Relaxed surfaces of Zr3TiC4 (R-3m)

Miller indices refer to the conventional cell with roughly a = 3.3 Å, c = 31.8 Å. A slab's termination, or an adsorbate's site, needn't be the most stable one. Unless it was free, the lattice is the bulk crystal's, which may come from another functional.

A (01-18) slab (20 C, 5 Ti and 15 Zr atoms), relaxed in r2SCAN:
40
Lattice="3.274 0 0 0 13.0598 0 0 0 24.3838" pbc="T T F"
C 0 3.257 7.547
C 0 12.956 7.501
Zr 1.637 1.586 7.571
C 0 9.58 7.6
Zr 1.637 11.267 7.577
Zr 1.637 4.92 7.674
C 0 6.559 7.71
Ti 1.637 8.043 7.811
C 1.637 1.592 9.822
C 1.637 11.321 9.829
Zr 0 12.987 9.845
Zr 0 3.259 9.903
C 1.637 4.912 9.927
Ti 0 6.438 9.941
C 1.637 7.988 9.88
Zr 0 9.663 9.898
Zr 1.637 1.619 12.188
C 0 3.281 12.229
Ti 1.637 4.816 12.192
C 0 6.351 12.155
Zr 1.637 8.013 12.196
C 0 9.682 12.208
Zr 1.637 11.346 12.192
C 0 13.01 12.176
Ti 0 3.194 14.443
C 1.637 1.644 14.504
C 1.637 4.72 14.457
Zr 0 6.373 14.481
Zr 0 9.705 14.539
Zr 0 13.029 14.486
C 1.637 8.04 14.561
C 1.637 11.37 14.555
Ti 1.637 1.589 16.573
C 0 3.073 16.674
Zr 1.637 4.712 16.71
C 0 0.052 16.784
C 0 6.375 16.836
Zr 1.637 8.046 16.813
Zr 1.637 11.425 16.806
C 0 9.736 16.883
